Relaxed structures from a DFT study of these cases:
- the reaction Si(nPr)Cl3 → SiC3H7Cl2* + Cl* (Si(nPr)Cl3 = trichloro(propyl)silane) on amorphous Al2O3 with 7.2 OH per nm²
- the reaction Si(nPr)Cl3 → Si(nPr)Cl2* + Cl* (Si(nPr)Cl3 = trichloro(propyl)silane) on amorphous Al2O3 with 7.2 OH per nm²
- the reaction O-H* + Si(nPr)Cl3 → O-Si(nPr)Cl2* + HCl (Si(nPr)Cl3 = trichloro(propyl)silane) on amorphous Al2O3 with 7.2 OH per nm²
- trichloro(propyl)silane adsorbed on amorphous Al2O3 with 7.2 OH per nm²

They can include metastable forms and reference structures, such as a clean host or a free molecule. Learned potentials proposed many of the starting structures, and made any amorphous part.

A slab (Al36C3Cl3H21O61Si), relaxed in r2SCAN+rVV10 with the first 52 atoms held:
125
Lattice="10.3634 0 0 -0.0736 10.699 0 0 0 32.5" pbc="T T F"
H 0.559 4.656 6
H 9.607 0.713 6.198
H 5.632 10.403 6.731
O 0.467 5.129 6.828
O 9.748 10.666 6.761
H 9.216 6.821 7.071
O 5.081 10.394 7.52
H 5.85 3.325 7.611
H 1.074 0.032 7.696
O 8.667 6.339 7.703
O 9.895 2.857 7.856
O 7.309 9.059 7.923
O 7.394 1.112 8.008
O 5.21 2.731 8.013
O 2.407 3.369 8.13
Al 9.449 4.684 8.081
Al 1.776 5.05 8.104
O 2.843 6.349 8.106
Al 8.641 10.293 8.097
O 1.708 0.529 8.281
Al 1.059 2.227 8.485
Al 5.694 1.061 8.626
O 7.882 4.029 8.639
O 9.609 8.793 8.656
Al 8.473 2.212 8.85
Al 5.698 9.097 8.78
Al 8.071 7.672 8.858
O 3.776 9.044 9.201
Al 3.864 3.176 9.336
O 0.419 4.942 9.326
O 9.387 0.712 9.424
Al 3.141 7.388 9.432
O 4.031 1.361 9.509
O 6.329 7.542 9.528
Al 2.936 10.63 9.5
O 5.972 10.427 9.972
Al 6.879 4.149 10.114
O 0.801 2.328 10.245
O 5.134 4.168 10.174
Al 10.305 8.272 10.16
O 1.593 7.613 10.329
O 9.011 7.104 10.36
O 7.605 2.534 10.503
O 2.728 4.054 10.619
Al 0.226 0.58 10.739
O 4.096 6.629 10.674
Al 0.954 4.024 10.781
O 1.936 10.629 10.955
O 7.274 5.504 11.122
Al 5.875 6.843 11.183
O 9.971 9.604 11.252
Al 4.009 4.947 11.604
Al 8.89 5.934 11.705
Al 5.912 10.132 11.654
O 10.07 4.56 11.966
Al 8.033 1.814 12.087
Al 1.976 7.257 12.072
O 9.771 1.343 12.212
O 6.367 8.439 12.182
O 4.405 10.515 12.542
O 6.989 0.497 12.552
O 2.477 5.647 12.574
O 5.226 5.963 12.614
O 0.269 7.435 12.674
Al 2.546 10.398 12.693
O 4.512 3.557 12.772
Al 10.083 9.133 12.89
O 2.741 8.52 13.041
O 7.604 3.104 13.179
O 2.307 1.425 13.331
O 8.628 5.941 13.517
O 0.872 10.222 13.538
Al 0.392 1.209 13.732
Al 3.478 2.597 13.832
Al 6.001 3.308 13.797
Al 9.705 4.396 13.832
Al 7.06 8.517 13.853
O 8.81 8.64 13.966
Al 5.233 0.187 14.134
O 0.317 2.932 14.344
Al 2.274 5.351 14.313
Al 5.139 6.133 14.313
O 5.03 1.885 14.513
Al 9.955 7.074 14.49
O 0.57 5.562 14.563
H 1.228 3.248 14.707
O 2.66 3.759 14.82
O 6.493 7.144 14.766
O 6.543 9.971 14.797
O 9.35 0.954 14.905
O 6.038 4.709 14.918
O 3.496 6.598 14.872
Al 2.81 8.31 14.876
O 3.684 9.99 14.956
Al 7.637 5.636 15.095
O 0.991 8.109 15.225
O 8.653 4.152 15.328
Al 7.988 10.685 15.634
H 3.252 10.474 15.701
H 0.722 8.855 15.796
Al 9.12 2.527 15.874
O 8.837 6.761 15.944
O 7.52 1.594 16.312
H 8.55 7.599 16.361
O 3.078 8.276 16.843
O 8.468 9.46 16.763
H 3.228 5.037 16.996
Cl 1.574 10.691 17.003
H 6.966 1.771 17.073
H 2.597 9.11 17.182
O 10.053 2.625 17.299
H 9.16 9.688 17.39
H 0.305 1.916 17.505
H 1.763 5.595 17.79
C 2.852 5.518 17.906
Cl 5.621 7.099 17.897
H 3.114 2.764 18.013
Si 3.578 7.202 18.016
H 1.613 3.196 18.817
C 2.699 3.208 18.921
C 3.204 4.631 19.112
H 4.29 4.627 19.256
H 2.973 2.574 19.766
Cl 3.088 8.119 19.77
H 2.775 5.062 20.021
